Relaxed surfaces of LaCoGe3 (I4mm)

Miller indices refer to the conventional cell with roughly a = 4.3 Å, c = 9.8 Å. A slab's termination, or an adsorbate's site, needn't be the most stable one. Unless it was free, the lattice is the bulk crystal's, which may come from another functional.

A (100) slab (6 Co, 18 Ge and 6 La atoms), relaxed in r2SCAN:
30
Lattice="4.3418 0 0 0 9.8543 0 0 0 26.4944" pbc="T T F"
Ge 0 2.398 7.749
Ge 2.171 9.07 7.724
Ge 0 7.421 7.769
La 2.171 4.857 7.926
Co 2.171 1.503 8.036
Ge 0 4.238 9.942
Ge 2.171 7.449 9.925
Ge 2.171 2.523 10.04
Co 0 6.534 10.012
La 0 9.842 9.987
Ge 0 7.457 12.145
Co 2.171 1.628 12.192
Ge 0 2.542 12.176
La 2.171 4.932 12.151
Ge 2.171 9.191 12.162
La 0 0.005 14.344
Ge 2.171 2.53 14.35
Ge 0 4.263 14.332
Co 0 6.555 14.302
Ge 2.171 7.469 14.318
Co 2.171 1.607 16.482
La 2.171 4.915 16.507
Ge 0 7.45 16.454
Ge 0 2.521 16.57
Ge 2.171 9.165 16.553
Co 0 6.43 18.458
La 0 9.784 18.568
Ge 2.171 2.494 18.725
Ge 2.171 7.325 18.745
Ge 0 4.143 18.77

A (112) slab (6 Co, 18 Ge and 6 La atoms), relaxed in r2SCAN with the first 10 atoms held:
30
Lattice="5.8054 0 0 0 6.1402 0 0 0 29.8808" pbc="T T F"
Ge 0.338 0 13.031
Ge 3.869 1.535 13.423
La 0.897 3.07 13.38
Ge 3.869 4.605 13.423
Co 2.284 0 14.244
Ge 4.519 3.07 15.637
La 5.078 0 15.985
Ge 2.246 1.535 16.029
Ge 2.246 4.605 16.029
Co 0.66 3.07 16.849
Ge 3.464 0 7.836
Ge 1.343 1.466 8.217
Ge 1.343 4.674 8.217
La 4.165 3.07 8.263
Co 5.455 0 9.007
Ge 1.982 3.07 10.363
Ge 5.501 1.523 10.818
Ge 5.501 4.617 10.818
La 2.533 0 10.888
Co 3.93 3.07 11.619
Ge 2.894 0 18.228
Ge 0.648 1.531 18.615
Ge 0.648 4.61 18.615
La 3.468 3.07 18.691
Co 4.884 0 19.313
La 1.952 0 21.109
Ge 4.849 1.434 21.191
Ge 1.089 3.07 21.215
Ge 4.849 4.706 21.191
Co 3.309 3.07 21.497

A (101) slab (8 Co, 24 Ge and 8 La atoms), relaxed in r2SCAN with the first 18 atoms held:
40
Lattice="5.8054 0 0 -2.5582 8.0535 0 0 0 31.5328" pbc="T T F"
Ge 1.311 1.812 12.82
Ge 2.935 5.839 12.82
Ge 3.585 3.236 13.514
Ge -0.597 7.263 13.514
Co -0.275 2.451 14.439
Co 1.349 6.478 14.439
Ge 5.493 0.126 14.806
Ge 1.311 4.153 14.806
La 2.52 1.325 15.766
La -1.662 5.351 15.766
Ge -0.312 2.467 16.793
Ge 1.311 6.493 16.793
Ge 1.961 3.891 17.487
Ge -2.221 7.917 17.487
Co 3.907 3.106 18.412
Co -0.275 7.133 18.412
Ge 3.869 0.781 18.78
Ge -0.312 4.807 18.78
La -2.49 8.038 8.229
Ge 3.02 1.135 8.805
Ge -1.218 5.19 8.865
Ge -0.6 2.703 9.485
Ge 0.956 6.548 9.536
Co 1.319 1.759 10.429
Co 2.946 5.862 10.484
Ge 2.868 3.524 10.698
Ge -1.221 7.497 10.929
La 4.141 0.703 11.828
La -0.029 4.674 11.847
La 0.9 1.98 19.742
La 2.526 6.002 19.795
Ge -0.258 7.148 20.736
Ge 3.912 3.092 20.756
Ge 4.57 0.732 21.713
Ge 0.227 4.345 21.728
Co 2.325 3.764 22.248
Co -1.866 7.741 22.226
Ge 2.105 1.485 22.739
Ge 3.768 5.502 22.85
La 0.852 6.684 23.476

A (110) slab (10 Co, 30 Ge and 10 La atoms), relaxed in r2SCAN:
50
Lattice="6.1402 0 0 0 9.8543 0 0 0 30.9904" pbc="T T F"
Ge 1.7 7.455 8.091
Ge 4.44 7.455 8.091
Ge 3.07 5.528 8.931
Ge 0 0.801 9.391
La 0 4.924 9.422
Co 0 8.38 9.437
La 3.07 0.175 9.457
Co 3.07 3.525 9.873
Ge 1.433 2.379 10.905
Ge 4.707 2.379 10.905
Ge 1.519 7.357 10.884
Ge 4.621 7.357 10.884
La 3.07 4.87 12.305
Ge 0 5.628 12.372
Co 3.07 8.225 12.383
La 0 0.006 12.528
Ge 3.07 0.653 12.464
Co 0 3.315 12.484
Ge 1.548 7.319 13.948
Ge 4.593 7.319 13.948
Ge 1.543 2.395 13.982
Ge 4.597 2.395 13.982
Ge 3.07 5.586 15.411
La 3.07 0.015 15.538
Co 3.07 3.295 15.508
La 0 4.942 15.453
Co 0 8.222 15.482
Ge 0 0.659 15.579
Ge 1.523 2.392 17.042
Ge 4.618 2.392 17.042
Ge 1.527 7.322 17.008
Ge 4.613 7.322 17.008
La 3.07 4.933 18.462
Ge 0 5.581 18.526
Co 3.07 8.242 18.506
Ge 3.07 0.701 18.618
Co 0 3.298 18.607
La 0 9.797 18.686
Ge 1.551 2.43 20.107
Ge 4.589 2.43 20.107
Ge 1.637 7.307 20.085
Ge 4.503 7.307 20.085
Co 0 8.452 21.118
La 0 5.102 21.533
Co 3.07 3.453 21.554
Ge 3.07 5.728 21.6
La 3.07 9.852 21.569
Ge 0 0.6 22.06
Ge 1.37 2.528 22.899
Ge 4.77 2.528 22.899
